Relaxed surfaces of BaAgC8 (P6mm)

Miller indices refer to the conventional cell with roughly a = 8.6 Å, c = 14.7 Å. A slab's termination, or an adsorbate's site, needn't be the most stable one. Unless it was free, the lattice is the bulk crystal's, which may come from another functional.

A (0001) slab (6 Ag, 6 Ba and 48 C atoms), relaxed in r2SCAN+rVV10 with the first 8 atoms held:
60
Lattice="8.5484 0 0 -4.2742 7.4031 0 0 0 27.8295" pbc="T T F"
Ba 4.274 2.468 13.107
Ba 0 4.935 13.107
Ag 2.854 0 15.175
Ag 5.694 0 15.175
Ag -1.427 2.472 15.175
Ag 1.427 2.472 15.175
Ag -2.847 4.931 15.175
Ag 2.847 4.931 15.175
Ba 0 0 8.021
C 2.85 0 10.43
C 5.699 0 10.43
C 3.563 1.233 10.395
C 4.985 1.233 10.395
C -1.425 2.468 10.43
C 1.425 2.468 10.43
C 2.85 2.469 10.395
C 5.699 2.469 10.395
C -0.714 3.702 10.395
C 0.714 3.702 10.395
C 3.561 3.701 10.395
C 4.988 3.701 10.395
C -2.849 4.935 10.43
C -1.425 4.934 10.395
C 1.425 4.934 10.395
C 2.849 4.935 10.43
C -0.711 6.17 10.395
C 0.711 6.17 10.395
C 1.427 0 10.503
C 7.121 0 10.503
C -0.714 1.236 10.503
C 0.714 1.236 10.503
C -3.56 6.167 10.503
C 3.56 6.167 10.503
Ba 0 0 17.095
Ba 4.274 2.468 17.187
Ba 0 4.935 17.187
C 1.425 0 19.885
C 2.85 0 19.874
C 5.699 0 19.874
C 7.124 0 19.885
C -0.712 1.234 19.885
C 0.712 1.234 19.885
C 3.562 1.234 19.913
C 4.987 1.234 19.913
C -1.425 2.468 19.874
C 1.425 2.468 19.874
C 2.849 2.468 19.913
C 5.699 2.468 19.913
C -0.712 3.701 19.913
C 0.712 3.701 19.913
C 3.562 3.702 19.913
C 4.987 3.702 19.913
C -2.849 4.935 19.874
C -1.425 4.936 19.913
C 1.425 4.936 19.913
C 2.849 4.935 19.874
C -3.562 6.169 19.885
C -0.713 6.17 19.913
C 0.713 6.17 19.913
C 3.562 6.169 19.885

A (10-10) slab (12 Ag, 12 Ba and 96 C atoms), relaxed in r2SCAN+rVV10 with the first 48 atoms held:
120
Lattice="8.5484 0 0 0 14.4731 0 0 0 30.6044" pbc="T T F"
C 0.713 2.468 12.836
C 3.561 2.468 12.834
C 4.987 2.468 12.834
C 7.836 2.468 12.836
C 0.714 12.005 12.832
C 3.56 12.005 12.838
C 4.989 12.005 12.838
C 7.834 12.005 12.832
C 1.425 2.52 14.069
C 2.849 2.468 14.069
C 5.7 2.468 14.069
C 7.123 2.52 14.069
Ba 4.274 5.183 14.069
Ag 1.427 7.251 14.065
Ag 7.121 7.251 14.065
Ba 4.274 9.304 14.069
C 1.427 11.945 14.065
C 7.121 11.945 14.065
C 2.851 12.005 14.066
C 5.698 12.005 14.066
C 3.561 2.468 15.303
C 4.987 2.468 15.303
C 0.713 2.594 15.301
C 7.835 2.594 15.301
C 0.716 11.886 15.296
C 7.832 11.886 15.296
C 3.565 12.005 15.303
C 4.983 12.005 15.303
C 2.85 2.52 16.536
C 5.699 2.52 16.536
C 1.426 2.594 16.536
C 7.122 2.594 16.536
Ag 2.854 7.251 16.536
Ag 5.694 7.251 16.536
Ba 0 9.163 16.536
C 1.432 11.886 16.536
C 2.854 11.945 16.536
C 5.695 11.945 16.536
C 7.116 11.886 16.536
Ba 0 14.449 16.536
C 3.561 2.468 17.77
C 4.987 2.468 17.77
C 0.713 2.594 17.772
C 7.835 2.594 17.772
C 0.716 11.886 17.777
C 7.832 11.886 17.777
C 3.565 12.005 17.77
C 4.983 12.005 17.77
Ba 4.274 13.956 7.833
C 0.616 11.6 8.06
C 7.933 11.6 8.06
C 0.616 0.9 8.32
C 7.932 0.9 8.32
Ba 4.274 9.483 8.793
C 1.511 11.78 9.142
C 2.892 11.782 9.117
C 5.656 11.782 9.117
C 7.037 11.78 9.142
C 2.893 1.31 9.316
C 5.655 1.31 9.316
C 1.515 1.37 9.318
C 7.033 1.37 9.318
Ag 1.37 7.413 9.348
Ag 7.178 7.413 9.348
C 3.549 1.827 10.45
C 4.999 1.827 10.45
C 0.716 1.874 10.437
C 7.833 1.874 10.437
C 3.55 11.93 10.363
C 4.998 11.93 10.363
C 0.713 11.953 10.362
C 7.836 11.953 10.362
Ba 0 5.089 11.431
C 1.427 2.239 11.615
C 2.849 2.242 11.611
C 5.699 2.242 11.611
C 7.122 2.239 11.615
Ag 2.878 7.29 11.641
Ag 5.67 7.29 11.641
C 1.426 12.011 11.599
C 2.85 11.975 11.602
C 5.698 11.975 11.602
C 7.123 12.011 11.599
Ba 0 9.254 11.704
Ba 4.274 9.18 18.887
C 2.849 2.54 19.009
C 5.699 2.54 19.009
C 1.428 2.622 19.003
C 7.12 2.622 19.003
C 1.426 11.816 19.012
C 7.122 11.816 19.012
C 2.842 11.897 19.007
C 5.706 11.897 19.007
Ag 1.418 7.279 19.177
Ag 7.131 7.279 19.177
Ba 4.274 5.346 19.526
C 3.558 2.687 20.24
C 4.991 2.687 20.24
C 0.721 2.846 20.21
C 7.828 2.846 20.21
C 0.733 11.541 20.235
C 7.815 11.541 20.235
C 3.561 11.605 20.2
C 4.987 11.605 20.2
C 2.838 10.915 21.238
C 5.71 10.915 21.238
C 1.441 11.021 21.325
C 7.107 11.021 21.325
C 1.386 3.221 21.391
C 2.759 3.158 21.386
C 5.789 3.158 21.386
C 7.162 3.221 21.391
Ag 2.792 7.83 21.569
Ag 5.756 7.83 21.569
C 3.59 9.883 21.935
C 4.958 9.883 21.935
Ba 0 5.244 22.286
C 3.656 3.641 22.38
C 4.892 3.641 22.38
Ba 0 9.394 22.771

A (10-10) slab (18 Ag, 18 Ba and 144 C atoms), relaxed in r2SCAN+rVV10 with the first 52 atoms held:
180
Lattice="8.5484 0 0 0 14.4731 0 0 0 38.0075" pbc="T T F"
C 2.85 2.52 16.536
C 5.699 2.52 16.536
C 1.426 2.594 16.536
C 7.122 2.594 16.536
Ag 2.854 7.251 16.536
Ag 5.694 7.251 16.536
Ba 0 9.163 16.536
C 1.432 11.886 16.536
C 2.854 11.945 16.536
C 5.695 11.945 16.536
C 7.116 11.886 16.536
Ba 0 14.449 16.536
C 3.561 2.468 17.77
C 4.987 2.468 17.77
C 0.713 2.594 17.772
C 7.835 2.594 17.772
C 0.716 11.886 17.777
C 7.832 11.886 17.777
C 3.565 12.005 17.77
C 4.983 12.005 17.77
C 1.425 2.52 19.004
C 2.849 2.468 19.004
C 5.7 2.468 19.004
C 7.123 2.52 19.004
Ba 4.274 5.183 19.004
Ag 1.427 7.251 19.008
Ag 7.121 7.251 19.008
Ba 4.274 9.304 19.004
C 1.427 11.945 19.008
C 7.121 11.945 19.008
C 2.851 12.005 19.007
C 5.698 12.005 19.007
C 0.713 2.468 20.237
C 3.561 2.468 20.239
C 4.987 2.468 20.239
C 7.836 2.468 20.237
C 0.714 12.005 20.241
C 3.56 12.005 20.235
C 4.989 12.005 20.235
C 7.834 12.005 20.241
C 1.425 2.468 21.472
C 2.849 2.52 21.472
C 5.699 2.52 21.472
C 7.123 2.468 21.472
Ba 0 5.183 21.472
Ag 2.847 7.251 21.468
Ag 5.701 7.251 21.468
Ba 0 9.304 21.472
C 2.847 11.945 21.468
C 5.701 11.945 21.468
C 1.424 12.005 21.469
C 7.125 12.005 21.469
Ba 4.274 13.32 7.81
C 0.616 10.89 8.159
C 7.932 10.89 8.159
C 0.617 0.039 8.482
C 7.932 0.039 8.482
Ba 4.274 8.938 8.908
C 1.51 11.24 9.2
C 2.893 11.224 9.178
C 5.656 11.224 9.178
C 7.038 11.24 9.2
C 1.514 0.514 9.481
C 2.892 0.464 9.476
C 5.656 0.464 9.476
C 7.035 0.514 9.481
Ag 1.358 6.767 9.53
Ag 7.191 6.767 9.53
C 0.713 11.607 10.375
C 3.551 11.551 10.386
C 4.998 11.551 10.386
C 7.835 11.607 10.375
C 0.715 1.044 10.585
C 3.549 1.001 10.598
C 4.999 1.001 10.598
C 7.834 1.044 10.585
Ba 0 8.977 11.605
C 1.426 11.806 11.599
C 2.85 11.779 11.606
C 5.699 11.779 11.606
C 7.123 11.806 11.599
C 1.425 1.502 11.729
C 2.85 1.494 11.728
C 5.699 1.494 11.728
C 7.123 1.502 11.729
Ag 2.885 7.01 11.761
Ag 5.663 7.01 11.761
Ba 0 4.67 11.902
C 0.712 11.906 12.826
C 3.559 11.939 12.831
C 4.989 11.939 12.831
C 7.836 11.906 12.826
C 0.71 1.899 12.902
C 3.564 1.881 12.903
C 4.984 1.881 12.903
C 7.839 1.899 12.902
C 2.848 2.193 14.093
C 5.7 2.193 14.093
C 1.428 2.251 14.088
C 7.12 2.251 14.088
Ag 1.407 7.085 14.12
Ag 7.141 7.085 14.12
Ba 4.274 9.209 14.065
C 1.43 11.921 14.059
C 7.119 11.921 14.059
C 2.849 11.981 14.06
C 5.699 11.981 14.06
Ba 4.274 5.009 14.165
C 3.566 2.363 15.315
C 4.983 2.363 15.315
C 0.711 2.52 15.3
C 7.837 2.52 15.3
C 0.716 11.882 15.295
C 7.832 11.882 15.295
C 3.566 11.996 15.302
C 4.982 11.996 15.302
C 0.711 2.456 22.706
C 7.838 2.456 22.706
C 3.562 2.58 22.698
C 4.987 2.58 22.698
C 3.56 11.916 22.697
C 4.988 11.916 22.697
C 0.707 12.046 22.707
C 7.841 12.046 22.707
C 1.425 2.511 23.939
C 7.124 2.511 23.939
C 2.843 2.605 23.93
C 5.705 2.605 23.93
C 2.839 11.924 23.939
C 5.71 11.924 23.939
C 1.421 12.015 23.942
C 7.127 12.015 23.942
Ag 1.46 7.175 24.005
Ag 7.089 7.175 24.005
Ba 4.274 9.099 24.017
Ba 4.274 0.01 24.123
C 0.71 2.504 25.171
C 7.838 2.504 25.171
C 3.559 2.685 25.156
C 4.99 2.685 25.156
C 3.561 11.869 25.171
C 4.987 11.869 25.171
C 0.708 12.062 25.18
C 7.841 12.062 25.18
Ba 0 9.206 26.293
C 1.425 2.6 26.404
C 7.123 2.6 26.404
C 2.847 2.708 26.388
C 5.701 2.708 26.388
C 2.849 11.815 26.41
C 5.7 11.815 26.41
C 1.433 11.923 26.412
C 7.115 11.923 26.412
Ag 2.859 7.267 26.631
Ag 5.689 7.267 26.631
Ba 0 5.384 26.969
C 0.717 2.73 27.639
C 7.831 2.73 27.639
C 3.553 2.934 27.599
C 4.996 2.934 27.599
C 3.541 11.536 27.631
C 5.007 11.536 27.631
C 0.714 11.631 27.606
C 7.834 11.631 27.606
C 1.435 10.937 28.642
C 7.113 10.937 28.642
C 2.834 11.031 28.726
C 5.715 11.031 28.726
C 1.514 3.193 28.788
C 7.034 3.193 28.788
C 2.889 3.275 28.787
C 5.659 3.275 28.787
Ag 1.489 7.867 29.007
Ag 7.059 7.867 29.007
C 0.683 9.914 29.349
C 7.865 9.914 29.349
Ba 4.274 5.277 29.722
C 0.618 3.642 29.795
C 7.93 3.642 29.795
Ba 4.274 9.441 30.216

A (0001) slab (12 Ag, 12 Ba and 96 C atoms), relaxed in r2SCAN+rVV10 with the first 22 atoms held:
120
Lattice="8.5484 0 0 0 14.8062 0 0 0 30.2731" pbc="T T F"
Ba 4.274 2.468 13.107
Ba 0 4.935 13.107
Ba 0 9.871 13.107
Ba 4.274 12.339 13.107
Ag 2.854 0 15.175
Ag 5.694 0 15.175
Ag 1.427 2.472 15.175
Ag 7.121 2.472 15.175
Ag 2.847 4.931 15.175
Ag 5.701 4.931 15.175
Ag 1.42 7.403 15.175
Ag 7.128 7.403 15.175
Ag 2.847 9.875 15.175
Ag 5.701 9.875 15.175
Ag 1.427 12.335 15.175
Ag 7.121 12.335 15.175
Ba 0 0 17.087
Ba 4.274 7.403 17.087
Ba 4.274 2.468 17.228
Ba 0 4.935 17.228
Ba 0 9.871 17.228
Ba 4.274 12.339 17.228
Ba 0 0 8.054
C 2.849 0 10.444
C 5.699 0 10.444
C 3.565 1.235 10.406
C 4.984 1.235 10.406
C 1.427 2.471 10.439
C 2.848 2.471 10.395
C 5.7 2.471 10.395
C 7.121 2.471 10.439
C 0.712 3.705 10.39
C 3.562 3.708 10.376
C 4.986 3.708 10.376
C 7.836 3.705 10.39
C 1.428 4.94 10.37
C 2.852 4.942 10.395
C 5.696 4.942 10.395
C 7.12 4.94 10.37
C 0.715 6.173 10.362
C 3.563 6.174 10.392
C 4.985 6.174 10.392
C 7.833 6.173 10.362
C 1.428 7.403 10.386
C 2.855 7.403 10.39
C 5.694 7.403 10.39
C 7.12 7.403 10.386
C 0.715 8.633 10.362
C 3.563 8.632 10.392
C 4.985 8.632 10.392
C 7.833 8.633 10.362
C 1.428 9.866 10.37
C 2.852 9.864 10.395
C 5.696 9.864 10.395
C 7.12 9.866 10.37
C 0.712 11.101 10.39
C 3.562 11.098 10.376
C 4.986 11.098 10.376
C 7.836 11.101 10.39
C 1.427 12.335 10.439
C 2.848 12.335 10.395
C 5.7 12.335 10.395
C 7.121 12.335 10.439
C 3.565 13.571 10.406
C 4.984 13.571 10.406
C 1.43 0 10.518
C 7.118 0 10.518
C 0.712 1.238 10.522
C 7.837 1.238 10.522
C 0.712 13.569 10.522
C 7.837 13.569 10.522
C 3.557 6.16 19.81
C 4.991 6.16 19.81
C 2.839 7.403 19.814
C 5.709 7.403 19.814
C 3.557 8.647 19.81
C 4.991 8.647 19.81
C 1.424 0 19.904
C 2.849 0 19.901
C 5.7 0 19.901
C 7.125 0 19.904
C 0.713 1.232 19.903
C 3.561 1.231 19.943
C 4.988 1.231 19.943
C 7.836 1.232 19.903
C 1.423 2.463 19.896
C 2.848 2.464 19.94
C 5.7 2.464 19.94
C 7.125 2.463 19.896
C 0.713 3.697 19.936
C 3.56 3.694 19.927
C 4.988 3.694 19.927
C 7.836 3.697 19.936
C 1.424 4.928 19.926
C 2.844 4.927 19.874
C 5.704 4.927 19.874
C 7.125 4.928 19.926
C 0.707 6.168 19.921
C 7.841 6.168 19.921
C 1.419 7.403 19.872
C 7.13 7.403 19.872
C 0.707 8.638 19.921
C 7.841 8.638 19.921
C 1.424 9.878 19.926
C 2.844 9.88 19.874
C 5.704 9.88 19.874
C 7.125 9.878 19.926
C 0.713 11.109 19.936
C 3.56 11.112 19.927
C 4.988 11.112 19.927
C 7.836 11.109 19.936
C 1.423 12.343 19.896
C 2.848 12.342 19.94
C 5.7 12.342 19.94
C 7.125 12.343 19.896
C 0.713 13.574 19.903
C 3.561 13.575 19.943
C 4.988 13.575 19.943
C 7.836 13.574 19.903
Ba 4.274 7.403 22.226

A (10-13) slab (18 Ag, 18 Ba and 144 C atoms), relaxed in r2SCAN+rVV10 with the first 68 atoms held:
180
Lattice="8.5484 0 0 4.2742 26.5089 0 0 0 27.8324" pbc="T T F"
C 7.832 7.528 11.745
C 9.264 7.528 11.745
C 3.565 7.588 11.849
C 4.983 7.588 11.849
C 7.836 16.485 11.942
C 9.261 16.485 11.942
C 3.561 16.555 12.047
C 4.987 16.555 12.047
Ba 4.274 21.069 12.196
C 1.432 6.489 12.422
C 7.116 6.489 12.422
C 2.854 6.521 12.471
C 5.695 6.521 12.471
Ag 5.694 24.265 12.581
Ag 11.402 24.265 12.581
C 2.848 15.52 12.721
C 5.7 15.52 12.721
C 7.124 15.48 12.659
C 9.973 15.48 12.659
Ba 8.548 0.945 12.953
C 7.832 5.45 13.099
C 9.264 5.45 13.099
C 3.565 5.521 13.195
C 4.983 5.521 13.195
C 7.836 14.418 13.288
C 9.261 14.418 13.288
C 3.561 14.486 13.395
C 4.987 14.486 13.395
Ba 8.548 19.001 13.543
C 1.427 4.451 13.821
C 7.121 4.451 13.821
C 2.851 4.484 13.871
C 5.698 4.484 13.871
Ag 7.121 22.194 13.93
Ag 9.975 22.194 13.93
C 2.849 13.412 14.006
C 5.699 13.412 14.006
C 7.123 13.384 13.962
C 9.974 13.384 13.962
Ba 8.548 25.309 14.183
C 0.714 3.451 14.544
C 3.56 3.455 14.542
C 4.989 3.455 14.542
C 7.834 3.451 14.544
Ba 8.548 7.889 14.569
C 7.836 12.35 14.636
C 9.261 12.35 14.636
C 3.561 12.351 14.636
C 4.987 12.351 14.636
C 1.424 2.422 15.215
C 2.847 2.39 15.164
C 5.701 2.39 15.164
C 7.125 2.422 15.215
C 2.849 11.317 15.31
C 5.7 11.317 15.31
Ag 5.701 20.134 15.273
Ag 11.396 20.134 15.273
C 7.123 11.345 15.353
C 9.973 11.345 15.353
Ba 4.274 23.319 15.648
C 3.558 1.326 15.787
C 4.99 1.326 15.787
C 0.709 1.385 15.891
C 7.839 1.385 15.891
C 3.561 10.282 15.984
C 4.987 10.282 15.984
C 7.835 10.353 16.089
C 9.262 10.353 16.089
C 4.927 22.862 8.309
C 12.169 22.862 8.309
Ba 8.548 25.622 8.322
C 7.874 23.039 8.622
C 9.222 23.039 8.622
Ag 2.885 3.909 8.769
Ag 5.664 3.909 8.769
C 5.719 21.796 8.803
C 11.378 21.796 8.803
C 7.135 21.863 8.923
C 9.962 21.863 8.923
Ba 4.274 6.979 9.142
Ba 4.274 15.579 9.245
C 3.555 20.666 9.287
C 4.994 20.666 9.287
C 7.836 20.738 9.433
C 9.261 20.738 9.433
Ba 4.274 25.209 9.581
C 7.086 13.33 9.84
C 10.01 13.33 9.84
C 2.779 13.389 9.827
C 5.769 13.389 9.827
Ag 1.43 1.824 9.929
Ag 7.118 1.824 9.929
C 5.707 19.592 9.917
C 11.39 19.592 9.917
C 7.124 19.624 9.971
C 9.973 19.624 9.971
C 3.557 12.212 10.125
C 4.992 12.212 10.125
C 7.847 12.174 10.133
C 9.25 12.174 10.133
Ba 8.548 4.879 10.224
C 2.854 11.016 10.445
C 5.694 11.016 10.445
C 7.122 10.998 10.451
C 9.975 10.998 10.451
C 3.561 18.546 10.576
C 4.987 18.546 10.576
C 7.839 18.549 10.579
C 9.258 18.549 10.579
C 3.565 9.835 10.817
C 4.983 9.835 10.817
C 7.839 9.815 10.805
C 9.257 9.815 10.805
C 1.429 8.658 11.23
C 7.12 8.658 11.23
C 2.846 8.681 11.263
C 5.702 8.681 11.263
C 2.845 17.546 11.308
C 5.704 17.546 11.308
C 7.124 17.512 11.259
C 9.973 17.512 11.259
Ag 7.119 26.364 11.342
Ag 9.978 26.364 11.342
Ba 4.274 2.944 11.583
Ba 8.548 15.148 16.17
C 1.422 0.332 16.54
C 2.845 0.318 16.517
C 5.704 0.318 16.517
C 7.126 0.332 16.54
C 2.849 9.232 16.629
C 5.699 9.232 16.629
C 7.117 9.287 16.722
C 9.98 9.287 16.722
Ag 7.159 18.205 16.655
Ag 9.937 18.205 16.655
Ba 8.548 21.39 16.774
C 3.568 8.099 17.107
C 4.98 8.099 17.107
C 7.835 25.804 17.225
C 9.262 25.804 17.225
C 7.835 8.18 17.282
C 9.262 8.18 17.282
C 4.985 25.843 17.279
C 12.112 25.843 17.279
C 2.857 6.929 17.507
C 5.691 6.929 17.507
Ba 4.274 13.093 17.496
C 1.43 6.968 17.566
C 7.118 6.968 17.566
C 3.555 5.72 17.786
C 4.994 5.72 17.786
C 7.844 5.78 17.841
C 9.252 5.78 17.841
Ag 2.87 16.209 17.848
Ag 5.678 16.209 17.848
C 7.122 24.777 17.913
C 9.975 24.777 17.913
C 5.7 24.806 17.954
C 11.397 24.806 17.954
C 2.776 4.54 18.053
C 5.773 4.54 18.053
C 1.456 4.605 18.056
C 7.092 4.605 18.056
Ba 4.274 19.27 18.225
Ba 4.274 2.321 18.551
C 7.833 23.729 18.587
C 9.264 23.729 18.587
C 4.991 23.756 18.621
C 12.106 23.756 18.621
Ag 7.192 14.254 18.972
Ag 9.904 14.254 18.972
C 7.134 22.633 19.175
C 9.962 22.633 19.175
C 5.713 22.656 19.19
C 11.384 22.656 19.19
C 7.868 21.463 19.556
C 9.229 21.463 19.556
C 3.623 21.584 19.665
C 4.926 21.584 19.665
Ba 8.548 18.837 19.853

A (11-23) slab (24 Ag, 24 Ba and 192 C atoms), relaxed in r2SCAN+rVV10 with the first 96 atoms held:
240
Lattice="14.8062 0 0 7.4031 19.3362 0 0 0 27.764" pbc="T T F"
C 14.806 7.947 11.635
C 4.932 8.042 11.708
C 7.403 7.999 11.666
C 9.874 8.042 11.708
C 12.335 7.994 11.67
C 17.278 7.994 11.67
Ag 4.931 1.646 11.757
Ag 9.875 1.646 11.757
Ag 14.806 1.651 11.752
C 9.871 14.609 11.817
C 12.339 14.569 11.783
C 14.806 14.609 11.817
C 17.274 14.569 11.783
C 19.741 14.609 11.817
C 7.403 14.663 11.868
Ba 7.403 4.024 11.957
Ba 2.468 4.129 12.05
Ba 12.339 4.129 12.05
Ba 14.806 10.815 12.263
Ba 12.339 17.547 12.517
Ba 17.274 17.547 12.517
C 7.403 7.012 12.691
C 14.806 7.048 12.738
C 4.932 7.052 12.734
C 9.875 7.052 12.734
Ag 2.472 0.705 12.82
Ag 7.403 0.7 12.825
Ag 12.335 0.705 12.82
C 12.335 7.095 12.776
C 17.277 7.095 12.776
C 9.871 13.625 12.849
C 19.742 13.625 12.849
C 7.403 13.664 12.884
C 12.338 13.664 12.884
C 14.806 13.721 12.932
C 17.274 13.664 12.884
C 6.163 6.537 13.227
C 8.643 6.537 13.227
C 3.699 6.625 13.307
C 11.107 6.625 13.307
C 13.573 6.622 13.311
C 16.04 6.622 13.311
C 6.17 13.153 13.382
C 8.636 13.153 13.382
C 11.105 13.153 13.382
C 18.507 13.153 13.382
C 13.571 13.248 13.466
C 16.041 13.248 13.466
C 6.163 5.587 14.298
C 8.643 5.587 14.298
C 3.699 5.678 14.377
C 11.107 5.678 14.377
C 13.573 5.681 14.373
C 16.04 5.681 14.373
C 6.17 12.207 14.449
C 8.636 12.207 14.449
C 11.105 12.207 14.449
C 18.507 12.207 14.449
C 13.571 12.302 14.533
C 16.041 12.302 14.533
C 7.403 5.112 14.834
C 2.471 5.207 14.907
C 4.932 5.16 14.87
C 9.875 5.16 14.87
C 12.335 5.207 14.907
C 14.806 5.164 14.865
C 4.935 11.735 14.982
C 9.871 11.735 14.982
C 7.403 11.775 15.016
C 12.338 11.774 15.017
C 17.274 11.774 15.017
Ag 9.875 18.148 14.956
Ag 19.738 18.148 14.956
Ag 14.806 18.153 14.951
C 14.806 11.829 15.067
Ba 14.806 1.19 15.156
Ba 4.935 1.295 15.25
Ba 9.871 1.295 15.25
Ba 7.403 7.98 15.462
Ba 9.871 14.713 15.716
Ba 19.742 14.713 15.716
C 2.471 4.218 15.933
C 7.403 4.214 15.938
C 12.335 4.218 15.933
C 14.806 4.177 15.89
C 4.932 4.261 15.976
C 9.874 4.261 15.976
C 12.339 10.791 16.048
C 17.274 10.791 16.048
Ag 7.403 17.202 16.024
Ag 12.335 17.206 16.019
Ag 17.278 17.206 16.019
C 4.935 10.83 16.083
C 9.871 10.83 16.083
C 14.806 10.829 16.083
C 7.403 10.886 16.131
Ba 7.403 14.356 8.454
Ba 2.623 1.568 8.682
Ba 12.183 1.568 8.682
Ba 14.806 7.085 8.7
C 6.174 12.03 8.694
C 8.632 12.03 8.694
Ag 7.403 4.796 8.774
C 11.118 12.081 8.837
C 18.494 12.081 8.837
Ag 2.485 4.956 8.872
Ag 12.321 4.956 8.872
Ba 4.978 7.15 8.894
Ba 9.828 7.15 8.894
C 4.933 11.438 9.073
C 7.403 11.398 9.075
C 9.874 11.438 9.073
C 12.341 11.504 9.229
C 17.271 11.504 9.229
C 13.59 12.194 9.335
C 16.022 12.194 9.335
C 14.806 11.47 9.358
C 14.806 10.012 9.639
Ag 4.941 3.83 9.746
Ag 9.865 3.83 9.746
Ag 14.806 3.814 9.685
C 12.338 10.153 9.799
C 17.275 10.153 9.799
C 4.936 10.227 9.885
C 7.403 10.211 9.891
C 9.87 10.227 9.885
C 12.334 16.858 10.02
C 17.279 16.858 10.02
C 12.358 18.346 9.98
C 17.255 18.346 9.98
C 13.559 9.459 10.09
C 16.054 9.459 10.09
C 11.145 19.085 10.128
C 18.467 19.085 10.128
C 14.806 16.885 10.168
C 9.875 18.425 10.165
C 14.806 18.354 10.178
C 19.737 18.425 10.165
C 7.403 18.501 10.228
C 8.656 19.183 10.18
C 20.956 19.183 10.18
C 3.706 9.626 10.273
C 11.1 9.626 10.273
C 6.17 9.662 10.326
C 8.637 9.662 10.326
C 9.866 16.987 10.327
C 19.746 16.987 10.327
C 13.563 19.029 10.308
C 16.049 19.029 10.308
C 11.092 16.242 10.408
C 13.571 16.192 10.361
C 16.042 16.192 10.361
C 18.52 16.242 10.408
C 7.403 17.082 10.482
C 8.632 16.39 10.673
C 20.98 16.39 10.673
C 13.56 8.421 11.095
C 16.053 8.421 11.095
C 3.705 8.537 11.206
C 11.101 8.537 11.206
C 6.169 8.558 11.231
C 8.637 8.558 11.231
C 11.101 15.078 11.268
C 13.573 15.06 11.251
C 16.04 15.06 11.251
C 18.512 15.078 11.268
C 6.171 15.168 11.395
C 8.635 15.168 11.395
C 13.569 3.733 16.438
C 16.043 3.733 16.438
C 3.703 3.798 16.508
C 6.17 3.805 16.515
C 8.636 3.805 16.515
C 11.103 3.798 16.508
C 11.104 10.292 16.549
C 13.573 10.28 16.531
C 16.039 10.28 16.531
C 18.509 10.292 16.549
C 6.163 10.412 16.668
C 8.643 10.412 16.668
C 13.573 9.183 17.448
C 16.039 9.183 17.448
C 1.239 2.727 17.456
C 13.568 2.727 17.456
C 3.705 2.788 17.52
C 6.172 2.795 17.52
C 8.634 2.795 17.52
C 11.101 2.788 17.52
C 3.702 9.199 17.475
C 11.104 9.199 17.475
C 6.162 9.366 17.655
C 8.644 9.366 17.655
Ag 12.344 14.915 17.801
Ag 17.268 14.915 17.801
C 2.474 2.201 17.914
C 7.403 2.202 17.898
C 12.333 2.201 17.914
C 14.806 2.179 17.921
C 12.339 8.614 17.883
C 14.806 8.643 17.897
C 17.274 8.614 17.883
C 4.942 8.663 17.935
C 9.864 8.663 17.935
Ag 7.403 14.913 17.95
C 4.94 2.236 17.972
C 9.866 2.236 17.972
C 7.403 8.802 18.078
Ag 14.806 13.694 18.153
C 7.403 7.368 18.4
C 7.403 0.909 18.547
C 6.19 6.637 18.485
C 8.617 6.637 18.485
C 4.94 7.324 18.535
C 9.866 7.324 18.535
C 4.94 0.939 18.638
C 9.866 0.939 18.638
C 2.472 0.987 18.707
C 12.334 0.987 18.707
C 14.806 0.972 18.748
C 12.336 7.419 18.72
C 17.277 7.419 18.72
C 14.806 7.471 18.742
Ba 14.806 17.197 18.729
C 6.169 0.24 18.822
C 8.638 0.24 18.822
Ag 9.857 13.912 18.829
Ag 19.755 13.912 18.829
Ba 12.291 11.602 18.94
Ba 17.321 11.602 18.94
Ba 9.857 17.343 18.942
Ba 19.755 17.343 18.942
C 3.706 0.321 18.973
C 11.1 0.321 18.973
C 3.71 6.771 18.956
C 11.097 6.771 18.956
C 1.241 0.356 19.076
C 13.565 0.356 19.076
C 13.577 6.85 19.141
C 16.035 6.85 19.141
Ba 14.806 4.585 19.807
